Relaxed structures: I41/amd TiO2(112) on P-4m2 InGaP2(112) [zincblende (110)]

3 cells of TiO2(112) on 2 of InGaP2(112), with [11-1] along [1-10]; the film is strained by +3.2% and −0.1% in the plane and −1.6% along its normal. The learned potential PET-MAD placed the film on the substrate, for up to three pairs of terminations. DFT then relaxed up to 6 Å on each side of the interface, with the rest of the substrate held and the rest of the film rigid, and the same atoms of each slab alone.

The strained slab of I41/amd TiO2(112) alone (96 O and 48 Ti atoms), relaxed in r2SCAN+rVV10:
144
Lattice="5.6352 0 0 0 16.0437 0 0 0 32" pbc="T T F"
O 4.347 2.837 7.061
O 1.528 4.003 7.065
O 4.348 8.185 7.061
O 1.528 9.351 7.064
O 4.347 13.533 7.061
O 1.528 14.698 7.064
Ti 0.248 2.99 8.017
Ti 3.065 3.845 8.017
Ti 0.248 8.338 8.017
Ti 3.065 9.193 8.017
Ti 0.248 13.685 8.017
Ti 3.065 14.541 8.017
O 2.204 2.651 8.999
O 5.021 4.177 9.005
O 2.204 7.999 8.999
O 5.021 9.525 9.005
O 2.205 13.347 8.999
O 5.021 14.873 9.005
O 2.88 0.039 9.278
O 0.061 1.446 9.278
O 2.88 5.387 9.278
O 0.061 6.793 9.278
O 2.88 10.735 9.278
O 0.061 12.141 9.278
Ti 4.575 0.177 10.278
Ti 1.756 1.308 10.277
Ti 4.575 5.525 10.278
Ti 1.756 6.656 10.277
Ti 4.575 10.873 10.278
Ti 1.757 12.004 10.277
O 0.727 0.034 11.209
O 3.543 1.449 11.211
O 0.727 5.382 11.209
O 3.543 6.797 11.211
O 0.727 10.73 11.209
O 3.543 12.144 11.211
O 1.451 2.694 11.628
O 4.265 4.144 11.634
O 1.451 8.042 11.627
O 4.265 9.491 11.634
O 1.451 13.39 11.628
O 4.265 14.839 11.634
Ti 3.212 2.783 12.558
Ti 0.394 4.049 12.559
Ti 3.212 8.13 12.558
Ti 0.394 9.397 12.559
Ti 3.212 13.478 12.558
Ti 0.394 14.745 12.559
O 4.979 2.707 13.489
O 2.155 4.113 13.502
O 4.979 8.055 13.489
O 2.155 9.461 13.502
O 4.979 13.403 13.489
O 2.155 14.809 13.502
O 0.095 0.048 13.913
O 2.906 1.452 13.926
O 0.095 5.396 13.913
O 2.906 6.8 13.926
O 0.095 10.744 13.913
O 2.906 12.148 13.926
Ti 1.857 0.109 14.854
Ti 4.674 1.375 14.854
Ti 1.857 5.457 14.854
Ti 4.674 6.723 14.854
Ti 1.857 10.805 14.854
Ti 4.674 12.071 14.854
O 3.625 0.033 15.785
O 0.8 1.439 15.797
O 3.625 5.381 15.785
O 0.8 6.787 15.797
O 3.625 10.729 15.785
O 0.8 12.135 15.797
O 4.376 2.722 16.208
O 1.551 4.126 16.222
O 4.376 8.07 16.208
O 1.551 9.474 16.222
O 4.376 13.418 16.208
O 1.551 14.822 16.222
Ti 0.503 2.783 17.15
Ti 0.503 8.13 17.15
Ti 0.503 13.478 17.15
Ti 3.32 4.049 17.15
Ti 3.32 9.397 17.15
Ti 3.32 14.745 17.15
O 2.27 2.707 18.081
O 5.081 4.113 18.093
O 2.27 8.055 18.081
O 5.081 9.461 18.093
O 2.27 13.403 18.081
O 5.081 14.809 18.093
O 3.022 0.048 18.504
O 0.197 1.452 18.518
O 3.022 5.396 18.504
O 0.197 6.8 18.518
O 3.022 10.744 18.504
O 0.197 12.148 18.518
Ti 4.784 0.109 19.445
Ti 1.965 1.375 19.446
Ti 4.784 5.457 19.445
Ti 1.965 6.723 19.446
Ti 4.784 10.805 19.445
Ti 1.965 12.071 19.446
O 0.905 0.013 20.365
O 3.717 1.47 20.37
O 0.905 5.361 20.365
O 3.717 6.818 20.37
O 0.905 10.709 20.365
O 3.717 12.166 20.37
O 1.629 2.705 20.789
O 4.446 4.135 20.794
O 1.629 8.053 20.789
O 4.446 9.483 20.794
O 1.629 13.401 20.789
O 4.446 14.831 20.794
Ti 3.405 2.87 21.718
Ti 0.588 3.964 21.719
Ti 3.405 8.218 21.718
Ti 0.588 9.312 21.719
Ti 3.405 13.566 21.718
Ti 0.588 14.659 21.719
O 5.118 2.688 22.695
O 2.299 4.147 22.695
O 5.118 8.036 22.695
O 2.299 9.495 22.695
O 5.118 13.384 22.695
O 2.299 14.843 22.695
O 2.969 1.543 23.021
O 0.15 5.295 23.019
O 2.969 6.891 23.021
O 0.15 10.642 23.019
O 2.969 12.239 23.021
O 0.15 15.99 23.019
Ti 2.082 0.337 23.969
Ti 4.9 1.151 23.969
Ti 2.082 5.685 23.969
Ti 4.9 6.499 23.969
Ti 2.082 11.033 23.969
Ti 4.9 11.847 23.969
O 3.612 0.143 24.933
O 0.795 1.346 24.932
O 3.612 5.491 24.933
O 0.795 6.694 24.932
O 3.612 10.839 24.933
O 0.795 12.042 24.932
